Relaxed point defects in InAl3N4 (Pmn21)

Each is one defect in a periodic cell, named by the atoms that it adds and removes. Nearby atoms may have rearranged, and its site needn't be the most stable one. Unless it was free, the lattice is the bulk crystal's, which may come from another functional.

N in place of one Al atom (Al23In8N33, charge -6), loosely relaxed in r2SCAN:
64
Lattice="6.4171 5.5466 -5.1783 6.4171 -5.5466 -5.1783 -6.4171 5.5466 -5.1783" pbc="T T T"
N 6.425 4.678 -13.361
Al 4.792 3.715 -12.934
Al 7.991 3.67 -12.896
In 3.195 6.442 -12.871
N 1.934 3.612 -11.478
N 4.747 3.833 -11.061
N 6.437 1.483 -11.026
N 2.616 2.359 -11
N 8.244 3.688 -11.025
N 1.698 9.109 -11.024
N 9.553 0.931 -10.773
N 3.106 6.349 -10.692
Al 4.62 2.027 -10.421
Al 8.031 1.955 -10.321
In 0.205 4.408 -10.291
Al 3.116 4.445 -10.342
In 6.49 4.612 -10.31
Al 1.503 7.336 -10.335
N 9.684 -1.051 -8.548
N -1.503 1.926 -8.478
N 4.937 2.008 -8.495
N -1.525 7.513 -8.458
N 1.4 7.487 -8.452
N 3.174 -1.234 -8.425
N 7.89 1.941 -8.431
N 3.185 4.418 -8.404
N 6.354 -0.844 -8.296
N 6.428 4.646 -8.156
Al 7.994 -1.874 -8.088
In 3.16 0.912 -8.061
N 1.433 1.961 -7.936
Al 4.823 -1.883 -7.754
Al 6.362 1.01 -7.795
In 3.154 6.46 -7.772
Al -0.044 0.997 -7.706
Al -1.648 3.668 -7.696
Al 4.802 3.687 -7.722
Al 8.024 3.683 -7.728
Al 1.497 3.75 -7.673
Al -0.084 6.622 -7.664
N -0.131 4.764 -7.608
In -3.313 6.55 -7.446
N 6.132 -4.519 -5.982
N 4.659 -1.928 -5.9
N 6.353 1.143 -5.932
N -1.854 3.272 -5.904
N 4.663 3.627 -5.858
N -0.077 1.034 -5.817
N 3.232 0.884 -5.682
N 1.689 3.731 -5.739
N -2.41 5.857 -5.489
Al 1.588 1.879 -5.379
In -0.299 4.846 -5.365
Al 4.776 -3.659 -5.189
Al 3.281 -0.91 -5.157
Al 4.771 1.854 -5.178
Al 3.2 4.611 -5.211
In 6.434 4.721 -5.192
Al -1.654 1.697 -5.124
Al -3.157 4.294 -5.135
N 1.414 1.88 -3.448
N -1.509 1.906 -3.278
N 3.184 -1.077 -3.247
Al -0.007 1.003 -2.587

N in place of one Al atom (Al23In8N33, charge +3, atomic moments summing to 0.7 μB), loosely relaxed in r2SCAN:
64
Lattice="6.4171 5.5466 -5.1783 6.4171 -5.5466 -5.1783 -6.4171 5.5466 -5.1783" pbc="T T T"
N 6.409 4.672 -13.374
Al 4.8 3.667 -12.95
Al 8.001 3.671 -12.925
N 4.655 3.605 -11.055
N 1.758 9.16 -11.057
N 6.477 1.106 -11.049
N 8.139 3.626 -11.044
N 1.6 3.306 -10.89
N 3.579 0.679 -10.847
N 9.652 0.872 -10.76
N 3.183 6.351 -10.744
Al 4.933 1.897 -10.34
Al 8.046 1.881 -10.344
Al 3.234 4.497 -10.278
In 6.416 4.654 -10.35
Al 1.612 7.412 -10.337
In 0.062 10.187 -10.347
N 1.102 2.204 -10.232
N 1.301 2.042 -8.881
N 3.187 -1.127 -8.453
N -1.502 1.934 -8.452
N 7.884 1.946 -8.465
N 4.968 1.973 -8.457
N -1.461 7.479 -8.48
N 1.476 7.482 -8.46
N 9.575 -1.148 -8.409
N 3.216 4.412 -8.427
N -0.021 4.682 -8.199
N 6.419 -0.884 -8.141
N 6.426 4.724 -8.109
In 3.261 0.9 -7.863
Al 4.808 -1.872 -7.764
Al 7.973 -1.928 -7.807
Al -0.086 0.949 -7.803
Al 6.435 1.005 -7.764
Al -1.619 3.683 -7.752
Al 8.034 3.689 -7.765
Al 1.589 3.782 -7.788
In 3.21 6.466 -7.774
Al 0.008 6.563 -7.761
In 9.586 0.892 -7.749
Al 4.833 3.708 -7.719
N 4.653 -1.918 -5.882
N 0.028 1.126 -5.929
N 6.424 1.157 -5.878
N -1.714 3.56 -5.872
N 1.752 3.602 -5.928
N 4.707 3.682 -5.838
N 6.637 -4.18 -5.729
N 3.211 0.907 -5.679
Al 3.171 -0.96 -5.192
In 6.272 -0.798 -5.161
Al -1.592 1.824 -5.176
Al 1.625 1.869 -5.218
Al 4.807 1.915 -5.184
Al -3.174 4.443 -5.156
In 0.007 4.623 -5.19
Al 3.201 4.553 -5.156
Al 4.692 -3.598 -5.109
N 3.213 -1.109 -3.3
N -1.445 1.923 -3.269
N 1.503 1.91 -3.323
In 3.229 0.909 -2.608
Al 0.053 1.041 -2.621

N in place of one Al atom (Al23In8N33, charge +1, atomic moments summing to 0.7 μB), loosely relaxed in r2SCAN:
64
Lattice="6.4171 5.5466 -5.1783 6.4171 -5.5466 -5.1783 -6.4171 5.5466 -5.1783" pbc="T T T"
N 6.415 4.679 -13.379
Al 4.807 3.662 -12.955
Al 8.016 3.674 -12.932
N 4.672 3.598 -11.06
N 1.778 9.15 -11.061
N 6.505 1.123 -11.049
N 8.151 3.634 -11.046
N 1.583 3.362 -10.888
N 9.666 0.879 -10.763
N 3.491 0.725 -10.727
N 3.181 6.326 -10.735
Al 4.891 1.846 -10.361
In 6.413 4.64 -10.352
In 0.091 10.223 -10.366
Al 8.059 1.888 -10.345
Al 3.21 4.444 -10.294
Al 1.615 7.412 -10.342
N 1.138 2.17 -10.225
N 1.292 2.047 -8.811
N 3.201 -1.163 -8.459
N 7.893 1.943 -8.461
N 4.995 1.977 -8.463
N -1.476 7.476 -8.489
N 1.471 7.477 -8.462
N 9.577 -1.148 -8.412
N -1.52 1.936 -8.447
N 3.209 4.397 -8.427
N 6.427 -0.888 -8.151
N -0.033 4.695 -8.181
In 3.193 0.933 -8.062
N 6.428 4.722 -8.112
Al 4.806 -1.867 -7.757
Al 7.98 -1.94 -7.773
Al -0.074 0.977 -7.811
Al 6.428 1.004 -7.766
Al -1.633 3.688 -7.753
Al 8.042 3.691 -7.767
Al 1.566 3.754 -7.794
In 3.211 6.455 -7.78
Al -0.005 6.566 -7.757
In 9.591 0.89 -7.742
Al 4.836 3.693 -7.723
In -3.183 6.46 -7.635
N 4.648 -1.903 -5.874
N 0.033 1.117 -5.923
N 6.425 1.154 -5.876
N -1.716 3.521 -5.876
N 1.746 3.611 -5.921
N 4.716 3.687 -5.837
N 6.566 -4.188 -5.725
N 3.208 0.919 -5.745
Al 3.182 -0.925 -5.208
In 6.312 -0.824 -5.166
Al -1.589 1.812 -5.168
Al 1.641 1.863 -5.216
Al 4.792 1.9 -5.203
Al -3.146 4.497 -5.181
In -0.021 4.637 -5.206
Al 3.205 4.557 -5.16
Al 4.741 -3.598 -5.123
N 3.206 -1.085 -3.305
N -1.435 1.914 -3.258
N 1.515 1.903 -3.315
Al 0.067 1.042 -2.583

N in place of one Al atom (Al23In8N33, charge -1, atomic moments summing to 0.7 μB), loosely relaxed in r2SCAN:
64
Lattice="6.4171 5.5466 -5.1783 6.4171 -5.5466 -5.1783 -6.4171 5.5466 -5.1783" pbc="T T T"
N 6.401 4.682 -13.362
Al 4.806 3.672 -12.955
Al 8.009 3.689 -12.936
In 3.214 6.46 -12.921
N 6.553 1.175 -11.051
N 1.54 3.451 -11.115
N 4.639 3.579 -11.061
N 8.163 3.65 -11.044
N 1.741 9.172 -11.045
N 3.708 0.601 -10.796
N 9.695 0.91 -10.762
N 1.359 2.038 -10.779
N 3.134 6.317 -10.741
In 0.078 10.344 -10.374
Al 4.921 1.849 -10.348
Al 8.099 1.904 -10.334
Al 3.132 4.406 -10.335
In 6.39 4.589 -10.34
Al 1.581 7.421 -10.343
N 3.196 -1.165 -8.459
N -1.471 1.922 -8.464
N 5.001 1.98 -8.456
N -1.476 7.486 -8.467
N 1.459 7.488 -8.465
N 9.604 -1.111 -8.422
N 7.903 1.941 -8.446
N 3.183 4.395 -8.44
N 6.379 -0.86 -8.209
N 1.427 1.949 -8.143
N -0.021 4.693 -8.143
N 6.412 4.697 -8.137
In 3.182 0.938 -7.98
Al 7.96 -1.886 -7.884
Al 4.791 -1.857 -7.752
Al 6.419 1.005 -7.759
Al -1.621 3.67 -7.756
Al 8.028 3.695 -7.754
In 3.181 6.438 -7.776
Al -0.012 0.995 -7.697
Al 1.578 3.674 -7.685
Al 4.813 3.691 -7.724
Al -0.009 6.569 -7.747
In -3.218 6.478 -7.629
N 6.479 -4.151 -5.951
N 4.639 -1.87 -5.866
N 6.411 1.137 -5.866
N -1.743 3.449 -5.895
N -0.046 1.05 -5.795
N 1.722 3.703 -5.795
N 4.716 3.698 -5.832
N 3.24 0.918 -5.66
Al 1.622 1.873 -5.281
Al 4.805 -3.579 -5.153
Al 3.19 -0.905 -5.176
Al 4.793 1.904 -5.176
Al -3.14 4.459 -5.176
In -0.105 4.685 -5.24
In 6.36 -0.875 -5.143
Al -1.639 1.773 -5.145
Al 3.215 4.593 -5.141
N 1.497 1.914 -3.359
N 3.198 -1.102 -3.283
N -1.498 1.928 -3.27
Al 0.02 1.035 -2.679

N in place of one Al atom (Al23In8N33, charge -3, atomic moments summing to 0.7 μB), loosely relaxed in r2SCAN:
64
Lattice="6.4171 5.5466 -5.1783 6.4171 -5.5466 -5.1783 -6.4171 5.5466 -5.1783" pbc="T T T"
N 6.417 4.645 -13.34
Al 4.79 3.648 -12.97
Al 8.008 3.647 -12.925
In 3.121 6.297 -12.796
N 1.804 4.4 -11.5
N 6.471 1.189 -11.064
N 4.651 3.591 -11.062
N 1.745 9.118 -11.059
N 8.175 3.616 -11.039
N 9.573 0.877 -10.809
N 3.522 0.656 -10.746
N 3.283 6.46 -10.624
In 6.404 4.608 -10.381
In 0.038 10.226 -10.378
Al 4.839 1.846 -10.347
Al 8.045 1.865 -10.33
In 0.112 4.412 -10.337
Al 3.148 4.467 -10.318
Al 1.589 7.361 -10.347
N 1.576 2.702 -9.509
N 9.693 -1.151 -8.596
N 3.2 -1.222 -8.455
N 4.984 1.936 -8.458
N -1.508 7.454 -8.465
N 1.439 7.463 -8.462
N -1.545 1.878 -8.45
N 7.892 1.885 -8.437
N 3.228 4.445 -8.395
N 6.33 -0.873 -8.331
N 1.433 1.924 -8.338
N 6.439 4.644 -8.21
N -0.061 4.693 -8.095
Al 8 -1.812 -7.939
In 3.225 0.859 -7.928
Al 4.835 -1.891 -7.765
Al -0.074 0.967 -7.765
Al -1.643 3.638 -7.77
Al 8.024 3.642 -7.767
In 3.238 6.496 -7.812
Al -0.035 6.553 -7.767
Al 6.42 0.936 -7.718
Al 1.574 3.747 -7.739
Al 4.839 3.666 -7.747
In -3.254 6.467 -7.615
N 6.196 -4.521 -5.934
N 4.668 -1.947 -5.871
N 0.027 1.09 -5.877
N -1.729 3.515 -5.908
N 1.73 3.626 -5.861
N 4.697 3.588 -5.889
N 6.378 1.09 -5.83
N 3.204 0.866 -5.653
Al 3.241 4.564 -5.252
In -0.073 4.687 -5.304
Al 4.765 -3.724 -5.171
Al 3.225 -0.973 -5.176
Al 4.796 1.844 -5.182
Al -1.557 1.85 -5.154
Al 1.633 1.855 -5.196
Al -3.168 4.452 -5.181
N 3.19 -1.118 -3.284
N -1.419 1.937 -3.294
N 1.471 1.918 -3.301
Al 0.005 0.984 -2.549

N in place of one In atom (Al24In7N33, charge +2), loosely relaxed in r2SCAN:
64
Lattice="6.4171 5.5466 -5.1783 6.4171 -5.5466 -5.1783 -6.4171 5.5466 -5.1783" pbc="T T T"
N 6.414 4.669 -13.282
Al 4.789 3.672 -12.911
Al 8.039 3.672 -12.912
In 3.24 6.481 -12.949
N 6.415 1.278 -11.015
N 4.519 3.636 -11.03
N 8.31 3.636 -11.032
N 1.198 3.978 -10.977
N 1.685 9.085 -11.035
N 3.236 6.445 -10.764
N 3.126 0.932 -10.736
N 9.701 0.929 -10.736
In 6.414 4.616 -10.4
Al 1.493 1.876 -10.3
Al 4.765 1.905 -10.323
Al 8.064 1.905 -10.322
Al 3.127 4.659 -10.292
Al 1.673 7.344 -10.304
In -0.002 10.152 -10.303
N -1.467 7.48 -8.459
N 1.462 7.479 -8.46
N 3.211 -1.105 -8.43
N 9.616 -1.106 -8.429
N 6.414 -0.861 -8.403
N 4.939 1.92 -8.422
N 7.889 1.92 -8.422
N -1.448 1.963 -8.448
N 1.441 1.964 -8.447
N 3.192 4.425 -8.436
N 6.414 4.664 -8.201
Al 4.878 -1.809 -7.965
Al 7.949 -1.809 -7.957
Al 6.414 0.926 -7.94
N -0.003 4.703 -7.926
In 3.17 0.935 -7.772
Al 4.822 3.674 -7.754
Al 8.006 3.673 -7.755
Al -0.004 1.014 -7.715
Al -1.571 3.713 -7.738
Al 1.564 3.714 -7.738
In -3.207 6.461 -7.739
Al -0.003 6.545 -7.746
In 3.201 6.46 -7.739
N 6.414 -4.461 -5.866
N 4.727 3.538 -5.855
N 5.22 -1.562 -5.796
N 6.415 0.504 -5.808
N -0.003 1.136 -5.826
N -1.808 3.617 -5.84
N 1.802 3.616 -5.84
N 6.412 -0.884 -5.701
N 3.176 0.899 -5.586
In -0.003 4.696 -5.447
Al -3.261 4.548 -5.165
Al 3.255 4.545 -5.163
Al 4.916 -3.678 -5.121
Al 3.282 -0.886 -5.115
Al 4.739 1.796 -5.126
Al -1.603 1.895 -5.146
Al 1.597 1.894 -5.145
N 3.219 -1.121 -3.259
N -1.469 1.943 -3.235
N 1.463 1.944 -3.234
Al -0.003 0.975 -2.582

N in place of one In atom (Al24In7N33, charge -2, atomic moments summing to 1.4 μB), loosely relaxed in r2SCAN:
64
Lattice="6.4171 5.5466 -5.1783 6.4171 -5.5466 -5.1783 -6.4171 5.5466 -5.1783" pbc="T T T"
N 6.407 4.661 -13.336
Al 4.789 3.693 -12.873
Al 8.019 3.673 -12.92
In 3.235 6.449 -12.949
N 1.807 3.57 -11.08
N 6.425 1.194 -11.025
N 4.689 3.64 -10.997
N 8.15 3.635 -11.046
N 1.758 9.157 -11.047
N 9.636 0.843 -10.764
N 3.298 6.404 -10.753
N 3.215 0.861 -10.714
Al 8.06 1.888 -10.38
Al 1.579 1.936 -10.342
Al 4.806 1.886 -10.339
Al 3.153 4.525 -10.343
In 6.427 4.644 -10.343
Al 1.793 7.43 -10.322
In 0.002 10.155 -10.342
N 3.2 -1.14 -8.453
N -1.457 1.923 -8.466
N 7.935 1.944 -8.508
N 1.456 7.474 -8.477
N 9.622 -1.125 -8.444
N 1.469 1.915 -8.447
N 4.97 1.901 -8.434
N 3.221 4.401 -8.43
N -1.532 7.499 -8.361
N 6.411 -0.909 -8.313
N 6.418 4.649 -8.145
Al 6.487 0.919 -7.959
N 0.006 4.673 -7.909
In 3.201 0.89 -7.759
Al 0 0.997 -7.76
Al -1.564 3.692 -7.794
Al 1.571 3.684 -7.78
Al 8.037 3.666 -7.762
In 3.22 6.44 -7.758
Al -0.023 6.51 -7.778
Al 4.844 -1.874 -7.72
Al 7.977 -1.866 -7.7
Al 4.819 3.642 -7.736
In -3.267 6.437 -7.697
N 6.861 0.999 -6.105
N 4.597 -1.991 -5.925
N -0.011 1.121 -5.869
N -1.786 3.578 -5.876
N 1.787 3.573 -5.866
N 6.421 -4.465 -5.845
N 4.681 3.55 -5.837
N 3.081 0.854 -5.568
N 5.852 0.587 -5.396
In 0.002 4.634 -5.363
Al 4.84 -3.618 -5.185
Al 3.265 -1.019 -5.182
Al -1.579 1.87 -5.158
Al 1.554 1.87 -5.15
Al -3.192 4.549 -5.153
Al 3.201 4.538 -5.155
Al 4.552 1.866 -5.014
N 3.211 -1.121 -3.269
N -1.459 1.908 -3.28
N 1.439 1.916 -3.269
Al -0.01 0.982 -2.552

N in place of one In atom (Al24In7N33, charge -4), loosely relaxed in r2SCAN:
64
Lattice="6.4171 5.5466 -5.1783 6.4171 -5.5466 -5.1783 -6.4171 5.5466 -5.1783" pbc="T T T"
N 6.377 4.657 -13.335
Al 4.756 3.684 -12.915
Al 8.004 3.683 -12.916
N 1.928 3.471 -11.351
N 6.402 1.253 -11.025
N 4.627 3.669 -11.02
N 8.133 3.669 -11.029
N 1.735 9.178 -11.025
N 3.174 6.425 -10.765
N 3.204 0.874 -10.73
N 9.599 0.891 -10.746
Al 1.531 7.367 -10.36
In -0.004 10.197 -10.351
Al 4.778 1.915 -10.337
Al 8.017 1.915 -10.338
Al 1.508 2.009 -10.291
Al 3.039 4.559 -10.295
In 6.376 4.641 -10.337
N 1.203 3.958 -10.038
N 9.614 -1.111 -8.52
N -1.474 1.931 -8.453
N 7.884 1.945 -8.457
N 4.943 1.954 -8.461
N 1.443 7.491 -8.451
N 3.188 -1.137 -8.45
N 1.475 1.808 -8.393
N 3.314 4.473 -8.39
N -1.502 7.498 -8.445
N 6.381 -0.847 -8.323
Al 1.523 3.725 -8.101
N 6.44 4.679 -8.145
Al 7.945 -1.843 -7.914
In 3.233 0.891 -7.759
In 9.61 0.894 -7.773
Al -1.598 3.703 -7.765
N -0.066 4.716 -7.803
Al -0.033 6.544 -7.758
Al 4.835 -1.85 -7.728
Al -0.022 0.981 -7.737
Al 6.403 0.981 -7.73
Al 4.841 3.68 -7.712
Al 8.022 3.674 -7.731
In 3.2 6.483 -7.748
N 6.399 -4.416 -5.865
N 4.567 -1.976 -5.939
N -0.042 1.121 -5.857
N 6.389 1.269 -5.932
N -1.822 3.573 -5.861
N 1.774 3.589 -5.94
N 4.677 3.635 -5.841
N 3.209 0.881 -5.58
In -0.003 4.656 -5.422
Al 4.822 -3.588 -5.18
Al 3.262 -0.99 -5.18
Al 4.84 1.844 -5.175
Al -1.651 1.867 -5.162
Al 1.605 1.88 -5.24
Al 3.183 4.552 -5.229
Al -3.222 4.553 -5.148
N 1.44 1.91 -3.362
N 3.19 -1.112 -3.266
N -1.466 1.931 -3.289
In 3.167 0.936 -2.559
Al -0.002 1.013 -2.578

N in place of one In atom (Al24In7N33, charge +3, atomic moments summing to 0.7 μB), loosely relaxed in r2SCAN:
64
Lattice="6.4171 5.5466 -5.1783 6.4171 -5.5466 -5.1783 -6.4171 5.5466 -5.1783" pbc="T T T"
N 6.414 4.664 -13.292
In 3.235 6.473 -12.954
Al 4.788 3.677 -12.919
Al 8.04 3.676 -12.92
N 6.414 1.234 -11.026
N 4.53 3.629 -11.037
N 8.299 3.629 -11.037
N 1.198 3.984 -10.959
N 1.696 9.087 -11.04
N 3.246 6.451 -10.771
N 3.128 0.929 -10.741
N 9.7 0.928 -10.74
In 6.413 4.62 -10.4
Al 1.494 1.865 -10.306
Al 4.756 1.9 -10.324
Al 8.072 1.9 -10.324
Al 3.144 4.664 -10.302
Al 1.684 7.348 -10.311
In -0.003 10.148 -10.314
N -1.447 1.96 -8.452
N 1.441 1.961 -8.453
N -1.475 7.475 -8.465
N 1.469 7.475 -8.465
N 3.215 -1.108 -8.435
N 9.612 -1.108 -8.434
N 6.414 -0.858 -8.367
N 4.94 1.921 -8.428
N 7.889 1.921 -8.428
N 3.196 4.432 -8.444
N 6.414 4.667 -8.204
Al 4.869 -1.815 -7.944
Al 7.958 -1.815 -7.937
Al 6.414 0.942 -7.928
N -0.003 4.698 -7.912
In 3.176 0.928 -7.776
Al 4.828 3.676 -7.759
Al 7.999 3.676 -7.759
Al -0.003 1.004 -7.72
Al -1.638 3.672 -7.731
Al 1.631 3.672 -7.731
In -3.221 6.466 -7.741
In 3.215 6.466 -7.741
Al -0.003 6.613 -7.739
N 6.414 -4.463 -5.87
N 4.715 3.541 -5.862
N 1.777 3.636 -5.85
N 5.219 -1.559 -5.777
N 6.416 0.504 -5.784
N -0.002 1.137 -5.834
N -1.782 3.636 -5.849
N 6.414 -0.879 -5.697
N 3.166 0.905 -5.593
In -0.002 4.69 -5.353
Al -3.261 4.557 -5.166
Al 3.255 4.555 -5.165
Al 4.916 -3.686 -5.127
Al 3.265 -0.882 -5.123
Al 4.728 1.802 -5.133
Al -1.593 1.891 -5.148
Al 1.587 1.892 -5.147
N 3.214 -1.114 -3.266
N -1.466 1.95 -3.24
N 1.46 1.95 -3.24
Al -0.003 0.976 -2.585

N in place of one In atom (Al24In7N33, charge +1, atomic moments summing to 0.7 μB), loosely relaxed in r2SCAN:
64
Lattice="6.4171 5.5466 -5.1783 6.4171 -5.5466 -5.1783 -6.4171 5.5466 -5.1783" pbc="T T T"
N 6.414 4.673 -13.285
In 3.237 6.48 -12.952
Al 4.787 3.67 -12.916
Al 8.04 3.67 -12.916
N 6.414 1.269 -11.021
N 4.524 3.635 -11.032
N 8.305 3.634 -11.032
N 1.262 3.941 -11.035
N 1.679 9.083 -11.033
N 3.223 6.44 -10.76
N 3.126 0.933 -10.738
N 9.704 0.933 -10.738
In 6.415 4.62 -10.402
Al 1.495 1.923 -10.314
Al 4.77 1.901 -10.321
Al 8.059 1.9 -10.321
Al 3.095 4.638 -10.306
Al 1.628 7.319 -10.318
In -0.003 10.171 -10.31
N -1.465 7.478 -8.46
N 1.459 7.478 -8.461
N 3.213 -1.111 -8.43
N 9.614 -1.11 -8.43
N 6.414 -0.864 -8.404
N 4.946 1.918 -8.424
N 7.882 1.919 -8.424
N -1.448 1.965 -8.449
N 1.443 1.966 -8.449
N 3.193 4.424 -8.438
N 6.414 4.667 -8.2
Al 4.888 -1.803 -7.881
Al 7.939 -1.802 -7.881
Al 6.414 0.911 -7.876
N -0.003 4.702 -7.935
In 3.173 0.933 -7.774
Al 4.82 3.67 -7.756
Al 8.008 3.671 -7.756
Al -0.002 1.019 -7.719
Al -1.573 3.714 -7.739
Al 1.567 3.714 -7.739
In -3.21 6.462 -7.747
Al -0.002 6.545 -7.745
In 3.203 6.461 -7.747
N 6.415 -4.445 -5.867
N 5.149 -1.604 -5.856
N 6.414 0.569 -5.856
N 4.732 3.536 -5.854
N -0.003 1.142 -5.827
N -1.811 3.617 -5.849
N 1.805 3.616 -5.849
N 6.413 -0.886 -5.63
N 3.189 0.893 -5.583
In -0.003 4.687 -5.414
Al -3.262 4.543 -5.159
Al 3.256 4.543 -5.159
Al 4.917 -3.624 -5.135
Al 3.315 -0.908 -5.128
Al 4.783 1.773 -5.139
Al -1.613 1.897 -5.141
Al 1.608 1.896 -5.141
N 3.218 -1.122 -3.26
N -1.471 1.95 -3.237
N 1.465 1.951 -3.237
Al -0.003 0.984 -2.585

N in place of one In atom (Al24In7N33, charge -1, atomic moments summing to 0.7 μB), loosely relaxed in r2SCAN:
64
Lattice="6.4171 5.5466 -5.1783 6.4171 -5.5466 -5.1783 -6.4171 5.5466 -5.1783" pbc="T T T"
N 6.42 4.675 -13.332
Al 4.81 3.68 -12.912
Al 8.023 3.675 -12.921
N 1.827 3.568 -11.108
N 6.424 1.202 -11.003
N 4.691 3.643 -11.028
N 8.181 3.644 -11.036
N 1.703 9.124 -11.041
N 9.649 0.898 -10.754
N 3.203 6.411 -10.765
N 3.208 0.854 -10.739
Al 1.59 1.94 -10.358
Al 3.155 4.528 -10.355
In 6.428 4.651 -10.355
Al 4.797 1.892 -10.345
Al 8.047 1.898 -10.345
Al 1.678 7.406 -10.308
In -0.004 10.207 -10.339
N 3.199 -1.134 -8.457
N 9.64 -1.122 -8.459
N -1.456 1.945 -8.462
N 1.464 1.934 -8.46
N 1.451 7.469 -8.458
N 4.947 1.924 -8.445
N 7.893 1.928 -8.446
N 3.217 4.419 -8.445
N -1.469 7.478 -8.445
N 6.424 -0.883 -8.283
N 6.419 4.671 -8.159
Al 6.422 0.936 -7.904
N 0.003 4.678 -7.87
Al 4.851 -1.85 -7.77
In 3.189 0.901 -7.785
In 9.649 0.904 -7.786
Al 0.003 1.013 -7.758
Al -1.573 3.701 -7.765
Al 1.576 3.696 -7.773
Al 4.816 3.674 -7.755
Al 8.017 3.674 -7.756
In 3.213 6.448 -7.757
Al 8 -1.865 -7.729
In -3.227 6.462 -7.737
Al -0.007 6.514 -7.731
N 6.421 -4.423 -5.863
N 4.644 -1.89 -5.926
N 6.329 0.985 -5.885
N -0.007 1.137 -5.864
N -1.798 3.58 -5.86
N 1.801 3.595 -5.863
N 4.696 3.608 -5.864
N 3.189 0.886 -5.585
N 6.229 -0.216 -5.342
In 0.002 4.634 -5.347
Al 4.862 -3.59 -5.174
Al 3.253 -0.971 -5.159
Al -1.616 1.867 -5.161
Al 1.6 1.881 -5.164
Al -3.222 4.534 -5.162
Al 3.22 4.562 -5.162
Al 4.706 1.896 -5.119
N 3.203 -1.119 -3.261
N -1.468 1.924 -3.278
N 1.459 1.923 -3.29
Al 0.001 1.003 -2.574

N in place of one In atom (Al24In7N33, charge -3, atomic moments summing to 0.7 μB), loosely relaxed in r2SCAN:
64
Lattice="6.4171 5.5466 -5.1783 6.4171 -5.5466 -5.1783 -6.4171 5.5466 -5.1783" pbc="T T T"
N 6.404 4.65 -13.331
Al 4.771 3.69 -12.857
Al 8.024 3.658 -12.914
In 3.207 6.452 -12.939
N 6.422 1.206 -11.063
N 1.816 3.554 -11.085
N 1.766 9.166 -11.053
N 4.688 3.646 -10.984
N 8.16 3.637 -11.041
N 9.633 0.844 -10.758
N 3.335 6.394 -10.751
N 3.21 0.854 -10.7
Al 4.83 1.874 -10.362
Al 8.027 1.875 -10.393
Al 1.798 7.408 -10.357
Al 1.579 1.926 -10.339
Al 3.153 4.524 -10.342
In 6.432 4.637 -10.345
In -0.001 10.129 -10.34
N -1.467 1.908 -8.46
N 7.916 1.94 -8.512
N 1.525 7.494 -8.496
N 3.204 -1.14 -8.444
N 9.61 -1.112 -8.438
N 1.463 1.906 -8.446
N 4.957 1.905 -8.443
N 3.21 4.399 -8.429
N 6.406 -0.91 -8.324
N -1.626 7.527 -8.341
Al -0.047 6.455 -8.218
N 6.412 4.647 -8.146
Al 6.463 0.919 -7.898
N 0.001 4.628 -7.891
In 3.205 0.887 -7.771
Al -0.005 0.987 -7.757
Al -1.573 3.673 -7.783
Al 1.569 3.67 -7.77
Al 8.029 3.655 -7.764
Al 4.852 -1.872 -7.718
Al 7.966 -1.861 -7.705
Al 4.81 3.637 -7.738
In -3.283 6.43 -7.678
In 3.217 6.44 -7.747
N 6.875 1.02 -6.104
N 4.612 -1.991 -5.919
N -0.003 1.119 -5.868
N -1.788 3.571 -5.868
N 1.787 3.572 -5.859
N 6.418 -4.476 -5.837
N 4.665 3.559 -5.843
N 3.077 0.85 -5.588
In -0.001 4.685 -5.414
Al 4.832 -3.624 -5.181
Al 3.278 -1.016 -5.183
Al -1.566 1.869 -5.147
Al 1.557 1.871 -5.148
Al -3.191 4.542 -5.143
Al 3.196 4.54 -5.147
N 6.039 0.82 -5.03
Al 4.55 1.857 -5.024
N 3.209 -1.127 -3.269
N -1.455 1.904 -3.269
N 1.428 1.91 -3.267
Al -0.013 0.977 -2.545

Al in place of one N atom (Al25In8N31, charge +2), loosely relaxed in r2SCAN:
64
Lattice="6.4171 5.5466 -5.1783 6.4171 -5.5466 -5.1783 -6.4171 5.5466 -5.1783" pbc="T T T"
N 6.382 4.525 -13.296
Al 4.762 3.643 -12.905
Al 8.05 3.651 -12.925
In 3.23 6.48 -12.938
Al 1.847 1.907 -11.422
N 1.784 3.735 -11.191
N 6.419 1.194 -10.991
N 4.651 3.609 -11.014
N 8.181 3.6 -11.041
N 1.745 9.169 -11.017
N 3.264 0.84 -10.921
N 3.237 6.444 -10.758
N 9.644 0.89 -10.729
Al 4.773 1.863 -10.318
Al 8.033 1.877 -10.309
In 6.426 4.501 -10.256
Al 3.213 4.579 -10.336
In 0.039 4.668 -10.302
Al 1.615 7.418 -10.343
In 0.016 10.15 -10.301
Al 0.664 2.103 -9.22
N 3.221 -1.134 -8.454
N 9.657 -1.073 -8.484
N -1.438 7.523 -8.495
N 1.492 7.476 -8.459
N -1.175 1.881 -8.439
N 4.822 1.898 -8.416
N 7.866 1.91 -8.428
N 3.206 4.478 -8.433
N 6.39 -0.846 -8.237
N 6.414 4.64 -8.1
N -0.093 4.834 -8.066
Al 8.009 -1.691 -7.869
Al 4.828 -1.825 -7.753
In 2.931 0.92 -7.784
Al 6.353 0.991 -7.754
Al 8.016 3.635 -7.704
Al -1.537 3.652 -7.702
Al 4.772 3.657 -7.729
Al 1.558 3.895 -7.739
In 3.209 6.496 -7.75
Al 0.005 6.662 -7.705
Al -0.022 0.669 -7.414
N 4.72 -1.92 -5.862
N 6.429 1.123 -5.865
N 4.685 3.64 -5.858
N -1.738 3.575 -5.846
N 1.733 3.604 -5.846
N 6.534 -4.356 -5.74
N 0.008 1.055 -5.629
N 3.214 0.863 -5.467
Al 4.772 -3.654 -5.21
Al 3.228 -1.036 -5.189
Al 4.835 1.886 -5.198
Al -3.201 4.547 -5.165
Al 3.229 4.56 -5.176
In -0.036 4.688 -5.23
Al -1.617 1.873 -5.082
Al 1.635 1.864 -5.08
N 3.241 -1.312 -3.295
N -1.449 1.947 -3.205
N 1.544 1.911 -3.04
In 3.437 0.706 -2.825
Al -0.041 0.942 -2.599
